Relaxed structures from a DFT study of interstitial H in amorphous In-Ga oxide (In:Ga = 1:5)

They can include metastable forms and reference structures, such as a clean host or a free molecule. Learned potentials proposed many of the starting structures, and made any amorphous part.

A periodic cell (Ga60HIn12O108, charge +1), relaxed in r2SCAN:
181
Lattice="12.9808 0 0 0 12.9808 0 0 0 12.9808" pbc="T T T"
O 6.508 9.965 0.066
Ga 0.947 10.4 0.103
O 12.783 11.858 0.105
O 8.304 0.761 0.607
O 11.975 4.609 0.65
Ga 0.752 7.298 0.671
O 4.551 2.156 0.766
O 2.556 7.327 0.792
O 2.044 3.651 0.926
O 0.236 1.807 0.955
Ga 5.883 6.196 0.96
O 7.699 3.896 1.052
O 8.944 10.952 1.246
O 5.186 7.94 1.268
Ga 12.611 0.107 1.464
In 10.837 2.847 1.545
Ga 3.884 3.724 1.489
In 10.85 6.318 1.472
O 10.854 0.648 1.628
Ga 7.642 2.138 1.647
Ga 10.142 9.596 1.705
Ga 5.08 0.406 1.758
Ga 5.875 9.848 1.839
O 1.529 10.351 1.79
Ga 9.296 12.663 1.806
O 7.441 6.306 1.974
O 12.8 6.839 2.14
O 4.729 5.283 2.165
Ga 3.544 8.034 2.212
O 5.978 11.755 2.301
Ga 0.827 3.268 2.382
O 4.091 9.827 2.448
O 10.058 4.736 2.516
O 3.46 12.917 2.624
O 6.332 1.447 2.712
O 10.01 7.962 2.679
Ga 8.115 4.73 2.835
O 11.139 10.66 2.798
Ga 2.872 11.152 2.847
O 9.012 2.438 2.904
O 0.298 12.537 3.037
O 12.069 2.953 3.227
O 3.652 3.148 3.329
O 7.11 9.621 3.261
O 1.181 4.811 3.496
O 8.653 12.347 3.544
In 7.758 7.648 3.562
In 0.078 10.446 3.606
O 1.397 2.025 3.656
O 2.638 7.486 3.721
O 6.582 3.988 3.809
Ga 0.883 6.813 3.801
Ga 7.029 11.499 3.785
Ga 3.073 1.316 3.9
Ga 5.233 5.274 3.954
O 12.795 8.404 4.205
O 8.5 5.815 4.3
In 12.701 0.987 4.444
In 11.237 4.512 4.354
O 5.826 6.974 4.369
Ga 11.016 8.039 4.386
O 2.024 10.491 4.355
Ga 6.244 2.293 4.479
Ga 9.333 1.896 4.646
Ga 2.527 4.084 4.588
In 10.219 11.564 4.758
O 10.678 0.712 4.852
O 4.732 1.313 4.926
O 10.075 9.406 5.122
O 3.853 5.27 5.207
O 11.007 6.392 5.23
O 2.678 12.96 5.251
O 7.71 1.555 5.402
O 12.225 11.48 5.39
O 6.231 11.876 5.447
O 9.751 3.552 5.54
O 1.123 6.253 5.634
O 7.971 7.858 5.814
Ga 4.486 12.548 5.767
O 2.494 2.899 6.045
In 3.023 7.166 5.965
O 12.265 3.966 6.221
Ga 6.23 7.252 6.158
Ga 2.232 10.432 6.166
In 8.958 5.829 6.261
O 0.301 1.173 6.407
O 5.921 3.055 6.445
O 3.998 10.815 6.415
O 8.759 11.263 6.377
Ga 8.777 9.389 6.463
O 4.774 8.148 6.748
O 1.686 8.76 6.743
Ga 4.163 2.529 6.754
Ga 1.951 0.432 6.924
Ga 0.036 5.531 6.901
O 6.88 5.785 7.08
Ga 7.55 2 7.233
Ga 12.539 11.516 7.185
Ga 7.112 11.69 7.169
Ga 10.608 3.388 7.27
O 1.394 11.656 7.321
O 4.027 0.681 7.368
Ga 0.575 2.722 7.423
O 9.455 1.906 7.636
O 7.006 9.661 7.646
Ga 4.972 9.782 7.696
O 10.039 5.101 7.905
Ga 0.241 8.394 7.871
O 6.991 0.415 8.006
Ga 5.949 4.455 7.973
O 12.22 6.802 7.966
O 12.153 9.86 7.983
O 1.078 4.418 8.053
O 2.965 6.519 8.097
O 9.467 8.874 8.094
O 4.175 3.784 8.19
O 11.93 2.642 8.416
O 5.568 11.42 8.442
O 11.421 12.334 8.378
O 1.756 1.559 8.489
O 7.213 3.232 8.618
Ga 2.727 4.799 8.72
Ga 10.169 0.656 8.796
Ga 4.521 12.825 8.942
O 3.601 9.453 8.999
In 10.373 10.536 9.058
Ga 7.939 8.808 9.186
O 8.994 12.233 9.245
Ga 10.838 6.195 9.31
Ga 2.926 7.784 9.392
O 1.09 8.211 9.549
O 5.803 5.324 9.725
O 2.916 12.27 9.743
Ga 7.294 12.954 9.872
O 9.016 6.838 10.039
O 6.55 8.014 10.018
Ga 1.745 0.697 10.12
Ga 11.82 2.87 10.228
O 5.386 0.501 10.378
O 10.555 1.565 10.413
Ga 7.139 3.02 10.426
O 11.443 4.769 10.441
Ga 2.997 10.546 10.391
Ga 7.241 6.236 10.544
O 2.898 4.848 10.558
O 11.477 7.606 10.594
O 9.062 9.482 10.578
O 0.074 0.469 10.725
O 7.924 1.437 10.854
Ga 0.003 8.751 10.927
O 11.726 10.398 10.89
Ga 4.676 4.582 11.004
O 7.962 4.506 11.104
O 3.577 7.502 11.097
O 7.163 11.612 11.123
O 5.453 2.954 11.204
O 1.456 10.235 11.318
O 0.286 3.219 11.369
Ga 9.848 7.76 11.526
Ga 11.933 12.293 11.481
O 2.665 1.535 11.57
H 11.162 10.038 11.621
O 4.38 10.276 11.551
In 5.403 8.414 11.834
Ga 4.575 1.445 11.941
Ga 12.582 4.876 11.936
Ga 9.408 1.207 11.957
O 10.151 12.429 11.961
O 0.894 6.191 12.13
Ga 2.801 6.159 12.141
Ga 5.671 11.429 12.128
O 6.524 6.663 12.245
In 8.685 10.736 12.207
Ga 1.409 2.419 12.622
O 9.905 2.909 12.663
Ga 8.882 4.496 12.658
O 4.278 5.149 12.741
O 9.696 6.197 12.725
O 0.008 8.771 12.825
O 10.132 9.045 12.891
O 4.95 12.848 12.951

A periodic cell (Ga60HIn12O108, charge +1), relaxed in HSE06:
181
Lattice="12.9808 0 0 0 12.9808 0 0 0 12.9808" pbc="T T T"
O 6.483 9.951 0.074
Ga 0.95 10.406 0.098
O 12.783 11.859 0.107
O 8.311 0.77 0.616
O 11.954 4.6 0.655
Ga 0.756 7.298 0.667
O 4.55 2.146 0.751
O 2.557 7.341 0.786
O 2.026 3.625 0.928
O 0.226 1.789 0.956
Ga 5.933 6.24 1.014
O 7.733 3.904 1.083
O 8.956 10.95 1.225
O 5.189 7.95 1.31
Ga 3.886 3.736 1.433
Ga 12.602 0.1 1.471
In 10.851 6.302 1.491
O 10.85 0.642 1.63
In 10.841 2.835 1.561
Ga 7.664 2.145 1.662
Ga 10.146 9.592 1.694
Ga 5.082 0.412 1.753
Ga 5.865 9.852 1.85
O 1.519 10.387 1.786
Ga 9.293 12.658 1.807
O 7.492 6.335 1.992
O 4.786 5.264 2.134
O 12.802 6.827 2.127
Ga 3.528 8.057 2.208
O 5.978 11.757 2.309
Ga 0.838 3.272 2.391
O 4.073 9.845 2.434
O 10.065 4.731 2.54
O 3.47 12.929 2.633
O 6.338 1.456 2.702
O 10.021 7.961 2.669
O 11.135 10.643 2.8
Ga 2.863 11.172 2.843
O 9.035 2.418 2.915
Ga 8.129 4.745 2.853
O 0.26 12.543 3.056
O 12.076 2.967 3.234
O 3.653 3.164 3.292
O 7.101 9.618 3.268
O 1.195 4.814 3.497
O 8.657 12.317 3.539
O 1.402 2.016 3.639
In 7.768 7.66 3.588
In 0.069 10.455 3.61
O 2.63 7.499 3.713
O 6.601 3.988 3.82
Ga 0.881 6.817 3.792
Ga 7.025 11.494 3.79
Ga 3.085 1.34 3.902
Ga 5.244 5.268 3.936
O 12.788 8.409 4.173
O 8.509 5.828 4.319
O 2.01 10.517 4.349
In 12.695 1.021 4.429
In 11.221 4.509 4.37
O 5.852 6.957 4.365
Ga 11.017 8.042 4.376
Ga 6.269 2.285 4.475
Ga 2.554 4.093 4.564
Ga 9.345 1.882 4.657
O 10.687 0.694 4.845
In 10.214 11.549 4.757
O 4.747 1.327 4.923
O 10.052 9.39 5.115
O 3.856 5.297 5.175
O 11.009 6.395 5.216
O 2.696 12.977 5.251
O 7.723 1.545 5.405
O 12.196 11.427 5.405
O 6.221 11.877 5.446
O 9.753 3.538 5.544
O 1.113 6.278 5.626
O 7.96 7.858 5.835
Ga 4.485 12.558 5.772
O 2.544 2.892 5.997
In 3.009 7.179 5.954
O 12.244 3.981 6.228
Ga 6.22 7.239 6.156
Ga 2.222 10.445 6.155
In 8.952 5.847 6.272
O 0.309 1.209 6.38
O 3.985 10.819 6.406
O 8.736 11.248 6.367
O 5.955 3.042 6.456
Ga 8.773 9.385 6.472
Ga 4.191 2.528 6.731
O 4.766 8.151 6.72
O 1.675 8.775 6.737
Ga 1.943 0.449 6.903
Ga 0.037 5.536 6.886
O 6.878 5.784 7.083
Ga 7.553 1.993 7.24
Ga 12.528 11.495 7.189
Ga 7.1 11.688 7.164
Ga 10.597 3.4 7.275
O 1.377 11.676 7.294
O 4.037 0.693 7.367
Ga 0.554 2.722 7.438
O 9.458 1.909 7.645
O 6.987 9.651 7.67
Ga 4.956 9.783 7.679
O 10.033 5.118 7.901
Ga 0.246 8.393 7.877
O 7.01 0.404 8.017
O 1.103 4.414 8.001
Ga 5.969 4.449 7.984
O 12.233 6.796 7.972
O 12.155 9.853 8.011
O 2.958 6.539 8.079
O 9.451 8.892 8.108
O 4.19 3.803 8.15
O 11.923 2.671 8.425
O 5.557 11.426 8.411
O 11.396 12.324 8.358
O 1.742 1.551 8.477
O 7.22 3.224 8.633
Ga 2.742 4.811 8.676
Ga 10.161 0.651 8.803
Ga 4.525 12.828 8.934
O 3.608 9.445 9.001
In 10.371 10.537 9.066
Ga 7.923 8.832 9.2
Ga 10.842 6.195 9.321
O 8.998 12.231 9.267
Ga 2.926 7.781 9.394
O 1.094 8.217 9.553
O 5.815 5.306 9.745
O 2.92 12.269 9.731
Ga 7.296 12.956 9.888
Ga 1.742 0.688 10.109
O 9.026 6.822 10.073
O 6.577 8.005 10.066
Ga 11.807 2.877 10.235
O 5.387 0.487 10.375
O 10.553 1.568 10.412
Ga 7.13 3.023 10.44
Ga 3.002 10.549 10.385
O 11.447 4.771 10.452
O 2.896 4.869 10.505
Ga 7.24 6.227 10.575
O 11.482 7.61 10.593
O 9.063 9.492 10.578
O 0.075 0.438 10.704
O 7.924 1.443 10.862
Ga 0.004 8.761 10.923
O 11.724 10.398 10.896
Ga 4.652 4.565 10.998
O 7.949 4.5 11.143
O 3.576 7.492 11.098
O 7.167 11.618 11.145
O 5.432 2.939 11.183
O 1.466 10.246 11.318
O 0.269 3.204 11.381
Ga 9.862 7.754 11.534
O 4.391 10.271 11.533
Ga 11.936 12.288 11.488
O 2.651 1.522 11.567
H 11.163 10.03 11.621
In 5.391 8.411 11.838
Ga 4.566 1.432 11.939
Ga 9.408 1.211 11.963
Ga 12.579 4.86 11.953
O 10.157 12.437 11.961
Ga 2.786 6.147 12.128
O 0.889 6.171 12.145
Ga 5.671 11.417 12.139
In 8.705 10.752 12.193
O 6.449 6.631 12.261
Ga 1.395 2.396 12.629
O 9.91 2.902 12.681
Ga 8.901 4.492 12.674
O 4.18 5.065 12.732
O 9.703 6.197 12.746
O 0.029 8.771 12.815
O 10.142 9.052 12.879
O 4.947 12.838 12.951

A periodic cell (Ga60HIn12O108, charge +1), relaxed in r2SCAN:
181
Lattice="12.9808 0 0 0 12.9808 0 0 0 12.9808" pbc="T T T"
O 6.47 9.895 0.04
Ga 1.044 10.376 0.093
O 12.745 11.733 0.15
O 10.079 8.347 0.491
O 8.358 0.749 0.609
Ga 0.708 7.322 0.625
O 4.711 2.08 0.803
O 2.165 3.604 0.826
O 2.527 7.338 0.782
O 0.409 1.689 0.889
O 12.361 4.23 0.884
O 7.673 3.759 1.017
Ga 5.902 6.144 0.952
O 9.136 10.971 0.993
O 5.191 7.866 1.252
Ga 12.682 0.103 1.394
Ga 3.932 3.673 1.478
In 10.818 2.85 1.615
In 10.692 6.571 1.564
Ga 5.04 0.321 1.669
O 10.931 0.664 1.714
Ga 7.616 2.043 1.668
H 11.329 10.717 1.717
Ga 9.405 12.631 1.704
Ga 6.019 9.769 1.838
O 1.603 10.282 1.791
Ga 9.419 9.374 1.932
O 7.473 6.133 1.966
O 12.737 6.873 2.093
Ga 0.713 3.401 2.168
O 4.699 5.276 2.151
Ga 3.565 7.989 2.199
O 6.037 11.682 2.249
O 10.116 4.791 2.467
O 4.228 9.747 2.542
O 11.079 10.368 2.588
O 3.483 12.843 2.616
O 7.626 9.262 2.68
O 6.427 1.169 2.846
Ga 8.141 4.564 2.839
Ga 2.949 11.041 2.861
O 8.926 2.554 2.97
O 0.222 12.473 3.007
O 9.889 7.856 3.079
O 11.998 2.925 3.323
O 3.636 3.133 3.285
O 1.131 4.842 3.402
O 8.744 12.317 3.44
O 1.357 2.096 3.512
In 7.783 7.402 3.631
In 0.062 10.406 3.592
O 6.467 3.9 3.703
Ga 0.841 6.822 3.75
O 2.603 7.486 3.698
Ga 6.936 12.409 3.659
Ga 3.001 1.321 3.796
Ga 5.184 5.251 3.937
O 12.734 8.401 4.248
In 12.667 1.041 4.34
O 2.009 10.468 4.341
In 11.213 4.571 4.363
O 8.464 5.553 4.383
O 5.841 6.923 4.418
Ga 2.436 4.044 4.486
Ga 6.168 2.37 4.627
Ga 10.967 8.08 4.622
Ga 9.341 1.992 4.705
O 10.641 0.769 4.897
O 4.63 1.391 4.891
In 10.103 11.694 4.973
O 2.615 0.012 5.188
O 3.781 5.215 5.154
O 10.017 9.522 5.249
O 12.16 11.47 5.268
O 6.187 12.153 5.324
O 7.698 1.579 5.416
O 10.971 6.388 5.397
O 9.771 3.58 5.623
O 1.073 6.235 5.589
Ga 4.403 12.612 5.71
O 8.065 7.718 5.885
O 2.385 2.93 6.025
In 2.979 7.094 5.958
Ga 2.242 10.383 6.14
O 12.279 3.971 6.205
Ga 6.252 7.255 6.218
O 0.267 1.157 6.314
In 8.959 5.751 6.35
O 3.995 10.843 6.324
O 5.85 3.046 6.458
Ga 8.592 9.435 6.485
O 8.777 11.382 6.558
Ga 4.058 2.545 6.748
O 1.687 8.73 6.72
O 4.706 8.034 6.767
Ga 1.886 0.403 6.869
Ga 0.022 5.541 6.901
O 6.754 9.766 6.886
Ga 12.537 11.487 7.046
Ga 6.991 11.686 7.015
O 6.858 5.746 7.127
O 4.044 0.68 7.329
Ga 7.586 1.955 7.279
Ga 0.615 2.737 7.293
Ga 10.659 3.378 7.316
O 1.374 11.619 7.255
Ga 4.939 9.751 7.566
O 9.466 1.903 7.654
O 12.076 9.809 7.75
Ga 0.256 8.412 7.873
O 7.045 0.354 8.008
Ga 5.901 4.425 7.985
O 10.102 5.068 8.015
O 12.269 6.797 8.028
O 1.039 4.408 8.063
O 2.826 6.531 8.138
O 4.109 3.8 8.176
O 9.232 9.082 8.213
O 11.408 12.372 8.162
O 1.758 1.535 8.409
O 11.998 2.58 8.371
O 5.603 11.341 8.403
O 7.163 3.184 8.621
Ga 10.258 0.683 8.797
Ga 2.663 4.81 8.763
O 3.567 9.455 8.921
Ga 4.591 12.788 8.877
In 10.456 10.602 8.954
Ga 10.988 6.125 9.404
Ga 2.858 7.825 9.409
O 9.152 12.262 9.465
O 1.034 8.373 9.579
Ga 8.232 8.487 9.592
O 2.971 12.269 9.639
O 5.771 5.271 9.742
Ga 7.348 12.932 9.854
Ga 1.794 0.669 10.046
O 6.555 7.981 9.962
O 8.994 6.784 10.13
Ga 11.974 2.85 10.18
O 5.459 0.5 10.3
Ga 3.021 10.562 10.335
O 10.596 1.669 10.351
Ga 7.131 2.963 10.431
O 11.563 4.708 10.526
O 2.87 4.803 10.595
Ga 7.203 6.138 10.577
O 11.748 10.486 10.637
O 0.142 0.457 10.712
O 11.454 7.555 10.651
O 7.963 1.41 10.878
Ga 12.8 8.921 10.88
Ga 4.641 4.529 11.009
O 9.185 9.256 10.98
O 7.96 4.437 11.115
O 3.556 7.477 11.088
O 7.203 11.556 11.065
O 5.457 2.921 11.221
O 0.411 3.161 11.338
O 1.5 10.442 11.318
O 4.429 10.239 11.441
Ga 12.098 12.142 11.416
O 2.769 1.474 11.499
Ga 9.925 7.614 11.757
In 5.412 8.373 11.818
Ga 9.527 1.276 11.89
Ga 4.644 1.368 11.88
In 8.963 11.012 11.953
O 10.36 12.585 12.018
Ga 12.643 4.715 12.099
Ga 5.732 11.326 12.102
O 0.88 6.1 12.197
Ga 2.793 6.14 12.174
O 6.598 6.658 12.26
Ga 1.528 2.34 12.568
O 10.002 2.889 12.691
Ga 8.887 4.387 12.668
O 4.332 5.16 12.727
O 9.97 5.872 12.681
O 0.05 8.807 12.746
O 4.968 12.768 12.873

A periodic cell (Ga60HIn12O108, charge +1), relaxed in HSE06:
181
Lattice="12.9808 0 0 0 12.9808 0 0 0 12.9808" pbc="T T T"
O 6.394 9.862 0.05
Ga 1.04 10.378 0.074
O 12.739 11.728 0.134
O 10.06 8.321 0.486
O 8.368 0.754 0.628
Ga 0.718 7.328 0.62
O 4.715 2.069 0.786
O 2.148 3.55 0.838
O 2.534 7.367 0.775
O 0.393 1.644 0.883
O 12.376 4.19 0.894
Ga 5.968 6.207 1.036
O 9.126 10.966 0.972
O 7.714 3.758 1.061
Ga 12.66 0.077 1.399
Ga 3.938 3.686 1.412
O 5.213 7.874 1.39
In 10.836 2.836 1.63
In 10.686 6.575 1.575
Ga 5.045 0.324 1.67
O 10.919 0.655 1.72
Ga 7.648 2.043 1.7
H 11.348 10.665 1.661
Ga 9.402 12.613 1.709
O 1.58 10.321 1.774
Ga 9.41 9.37 1.914
Ga 6 9.755 1.859
O 7.556 6.152 1.98
O 4.782 5.239 2.118
O 12.736 6.868 2.073
Ga 0.726 3.403 2.178
Ga 3.542 8.031 2.21
O 6.035 11.678 2.258
O 10.141 4.79 2.476
O 4.189 9.79 2.528
O 11.088 10.348 2.536
O 3.489 12.868 2.623
O 7.629 9.251 2.676
O 6.44 1.165 2.849
Ga 2.918 11.079 2.846
Ga 8.173 4.566 2.863
O 8.949 2.556 3.002
O 0.181 12.474 3.025
O 9.895 7.864 3.078
O 3.638 3.155 3.248
O 11.991 2.936 3.344
O 1.146 4.851 3.395
O 8.743 12.289 3.443
O 1.356 2.093 3.496
In 0.035 10.412 3.59
O 6.504 3.903 3.74
Ga 0.834 6.828 3.734
In 7.813 7.41 3.655
O 2.587 7.506 3.695
Ga 6.936 12.405 3.658
Ga 3.012 1.355 3.79
Ga 5.2 5.236 3.919
O 12.718 8.406 4.222
In 12.657 1.067 4.323
O 1.979 10.507 4.325
In 11.175 4.572 4.378
O 8.511 5.56 4.4
O 5.885 6.891 4.415
Ga 2.461 4.062 4.462
Ga 6.201 2.367 4.647
Ga 10.961 8.087 4.625
Ga 9.354 1.988 4.734
O 10.643 0.756 4.898
O 4.639 1.426 4.892
In 10.082 11.695 4.996
O 3.789 5.244 5.119
O 2.634 0.041 5.188
O 9.99 9.514 5.258
O 12.121 11.426 5.275
O 6.184 12.178 5.325
O 7.716 1.568 5.437
O 10.977 6.396 5.401
O 1.076 6.262 5.568
O 9.768 3.577 5.653
Ga 4.406 12.635 5.715
In 2.975 7.113 5.934
O 8.06 7.71 5.908
O 2.414 2.942 5.992
Ga 2.231 10.405 6.115
O 12.264 3.984 6.202
Ga 6.249 7.23 6.213
O 0.267 1.189 6.286
O 3.982 10.858 6.306
In 8.966 5.766 6.371
O 5.889 3.025 6.483
Ga 8.576 9.432 6.502
O 8.768 11.379 6.57
Ga 4.079 2.546 6.727
O 4.708 8.038 6.73
O 1.685 8.752 6.699
Ga 1.866 0.414 6.844
Ga 0.035 5.544 6.863
O 6.74 9.779 6.856
Ga 12.513 11.466 7.045
Ga 6.984 11.692 7.013
O 6.867 5.74 7.138
O 1.347 11.635 7.22
O 4.07 0.695 7.329
Ga 7.585 1.953 7.303
Ga 0.614 2.749 7.279
Ga 10.66 3.389 7.338
Ga 4.928 9.758 7.531
O 9.471 1.909 7.677
O 12.069 9.796 7.764
Ga 0.273 8.42 7.862
O 7.063 0.346 8.032
O 1.065 4.417 8.008
Ga 5.922 4.419 8.005
O 10.124 5.095 8.031
O 12.317 6.79 8.018
O 4.125 3.824 8.134
O 2.826 6.559 8.108
O 11.373 12.354 8.145
O 9.188 9.095 8.242
O 1.756 1.534 8.383
O 12.014 2.611 8.374
O 5.594 11.342 8.376
O 7.177 3.185 8.651
Ga 2.68 4.832 8.708
Ga 10.24 0.668 8.808
O 3.567 9.453 8.907
Ga 4.599 12.789 8.869
In 10.444 10.589 8.959
Ga 11.095 6.104 9.39
Ga 2.857 7.828 9.399
O 9.152 12.25 9.495
O 1.034 8.377 9.572
Ga 8.219 8.484 9.639
O 2.968 12.275 9.606
O 5.764 5.254 9.769
Ga 7.345 12.93 9.881
Ga 1.797 0.672 10.023
O 6.535 7.991 9.998
Ga 11.989 2.831 10.185
O 8.925 6.795 10.216
O 5.457 0.466 10.313
O 10.601 1.667 10.348
Ga 3.016 10.574 10.309
Ga 7.121 2.968 10.459
O 11.605 4.697 10.533
O 2.855 4.83 10.53
Ga 7.163 6.138 10.633
O 11.442 7.549 10.623
O 11.754 10.489 10.621
O 0.142 0.441 10.669
O 7.967 1.416 10.89
Ga 12.794 8.923 10.863
Ga 4.597 4.497 11.001
O 9.207 9.272 10.985
O 3.536 7.477 11.085
O 7.212 11.565 11.108
O 5.423 2.893 11.187
O 7.914 4.438 11.186
O 1.509 10.45 11.307
O 0.413 3.129 11.352
O 4.43 10.256 11.399
Ga 12.107 12.143 11.403
O 2.758 1.45 11.497
Ga 9.922 7.589 11.752
In 5.374 8.391 11.784
Ga 4.633 1.347 11.886
Ga 9.534 1.279 11.896
In 8.993 11.03 11.934
O 10.373 12.594 12.013
Ga 12.667 4.681 12.12
Ga 5.724 11.318 12.113
O 0.881 6.082 12.217
Ga 2.778 6.131 12.159
O 6.466 6.648 12.287
Ga 1.518 2.294 12.584
O 10.011 2.878 12.712
Ga 8.907 4.377 12.695
O 4.211 5.058 12.72
O 9.996 5.854 12.698
O 0.061 8.801 12.72
O 4.958 12.753 12.883

A periodic cell (Ga60HIn12O108, charge +1), relaxed in r2SCAN:
181
Lattice="12.9808 0 0 0 12.9808 0 0 0 12.9808" pbc="T T T"
O 9.183 6.005 0.027
O 6.469 9.927 0.093
Ga 1.014 10.438 0.11
O 12.886 11.921 0.072
O 10.361 8.293 0.264
O 11.806 4.744 0.507
O 8.355 0.628 0.615
H 8.427 6.318 0.614
Ga 0.721 7.353 0.638
O 4.508 2.126 0.809
O 2.534 7.349 0.801
O 0.193 1.872 0.945
O 2.041 3.655 0.964
Ga 5.783 6.146 0.956
O 9.145 10.83 1.003
O 7.576 3.72 1.091
O 5.163 7.902 1.3
Ga 12.621 0.145 1.426
In 10.807 6.41 1.417
In 10.869 2.9 1.561
Ga 3.864 3.685 1.559
O 10.874 0.653 1.711
Ga 7.679 1.97 1.691
Ga 10.168 9.461 1.711
Ga 5.066 0.374 1.762
O 1.56 10.293 1.801
Ga 9.414 12.518 1.756
O 7.416 6.222 1.929
Ga 5.855 9.787 1.851
O 12.803 6.851 2.124
O 4.678 5.256 2.216
Ga 3.514 8.028 2.229
O 5.966 11.71 2.269
Ga 0.851 3.231 2.438
O 10.078 4.782 2.526
O 4.094 9.798 2.508
O 3.454 12.89 2.629
O 6.339 1.352 2.75
O 11.102 10.599 2.795
O 8.982 2.513 2.945
Ga 8.122 4.611 2.856
O 9.921 7.941 2.857
Ga 2.869 11.129 2.868
O 0.322 12.491 2.962
O 12.076 2.978 3.23
O 7.127 9.579 3.237
O 3.591 3.126 3.374
O 1.177 4.797 3.515
O 8.68 12.207 3.451
In 7.767 7.59 3.551
In 0.067 10.418 3.555
O 1.355 1.939 3.659
O 2.632 7.472 3.741
Ga 7.019 11.46 3.748
O 6.536 3.944 3.808
Ga 0.875 6.815 3.786
Ga 3.049 1.292 3.908
Ga 5.243 5.267 3.988
O 12.782 8.391 4.217
O 8.423 5.743 4.311
In 11.261 4.54 4.353
O 5.839 6.971 4.377
O 1.992 10.479 4.359
In 12.693 0.851 4.452
Ga 6.231 2.258 4.49
Ga 11.008 8.04 4.47
Ga 2.52 4.125 4.631
Ga 9.349 1.93 4.674
O 10.646 0.697 4.838
In 10.203 11.549 4.777
O 4.712 1.295 4.918
O 3.867 5.274 5.247
O 10.971 6.385 5.286
O 10.176 9.435 5.276
O 12.259 11.575 5.302
O 2.665 12.94 5.257
O 7.718 1.54 5.396
O 6.23 11.871 5.41
O 9.776 3.57 5.554
O 1.133 6.243 5.63
O 8.006 7.862 5.835
Ga 4.48 12.543 5.752
In 3.022 7.177 5.982
O 2.468 2.913 6.063
O 12.288 3.988 6.224
Ga 6.254 7.257 6.166
Ga 2.226 10.437 6.159
In 8.963 5.801 6.255
O 0.309 1.161 6.401
O 5.913 3.035 6.442
O 3.999 10.803 6.38
O 8.743 11.258 6.393
Ga 8.802 9.384 6.524
O 1.706 8.764 6.744
Ga 4.149 2.55 6.768
O 4.792 8.145 6.757
Ga 1.957 0.434 6.933
Ga 0.053 5.549 6.922
O 6.886 5.774 7.077
Ga 12.548 11.563 7.107
Ga 7.083 11.685 7.131
Ga 7.553 1.998 7.221
O 4.035 0.698 7.348
Ga 10.631 3.405 7.288
O 1.398 11.658 7.326
Ga 0.608 2.745 7.373
O 9.454 1.926 7.622
O 6.988 9.684 7.681
Ga 4.95 9.792 7.689
O 12.125 9.873 7.794
O 10.04 5.112 7.923
Ga 0.244 8.431 7.862
O 7.079 0.385 8.002
Ga 5.953 4.468 7.99
O 12.237 6.828 7.973
O 1.091 4.432 8.069
O 2.928 6.559 8.131
O 4.175 3.823 8.187
O 9.432 8.944 8.215
O 11.376 12.383 8.234
O 11.969 2.636 8.387
O 5.54 11.46 8.396
O 1.787 1.59 8.472
O 7.169 3.191 8.621
Ga 10.169 0.68 8.791
Ga 2.729 4.833 8.751
Ga 4.516 12.868 8.933
O 3.605 9.483 9
In 10.491 10.572 9.041
Ga 10.861 6.207 9.323
Ga 7.894 8.948 9.258
Ga 2.874 7.839 9.415
O 9.063 12.239 9.42
O 1.065 8.351 9.554
O 5.843 5.348 9.738
O 2.929 12.322 9.74
Ga 7.27 12.971 9.863
Ga 1.747 0.745 10.112
O 6.605 8.016 10.064
Ga 11.893 2.855 10.199
O 9.103 6.79 10.192
O 5.404 0.612 10.316
O 10.504 1.682 10.351
Ga 7.08 2.96 10.417
O 11.492 4.774 10.387
Ga 3.02 10.596 10.385
O 2.925 4.866 10.586
Ga 7.308 6.221 10.594
O 11.52 7.648 10.569
O 0.047 0.57 10.668
O 9.08 9.478 10.744
O 11.792 10.507 10.693
O 7.9 1.407 10.919
Ga 12.908 8.973 10.892
Ga 4.708 4.644 11.028
O 7.084 11.561 11.044
O 7.953 4.422 11.076
O 3.576 7.527 11.098
O 5.436 2.994 11.268
O 1.486 10.383 11.319
O 0.317 3.259 11.37
Ga 12.075 12.203 11.397
Ga 9.93 7.936 11.469
O 4.385 10.28 11.548
O 2.662 1.549 11.588
In 5.412 8.409 11.841
Ga 9.471 1.232 11.914
Ga 12.602 4.929 11.876
Ga 4.567 1.467 11.956
In 8.824 11.077 11.989
O 10.321 12.553 11.993
O 0.915 6.209 12.131
Ga 2.802 6.198 12.162
Ga 5.681 11.382 12.194
O 6.51 6.636 12.26
Ga 1.414 2.454 12.633
O 9.903 2.848 12.718
Ga 8.706 4.248 12.694
O 4.295 5.202 12.768
O 0.062 8.848 12.783
O 5.004 12.87 12.928
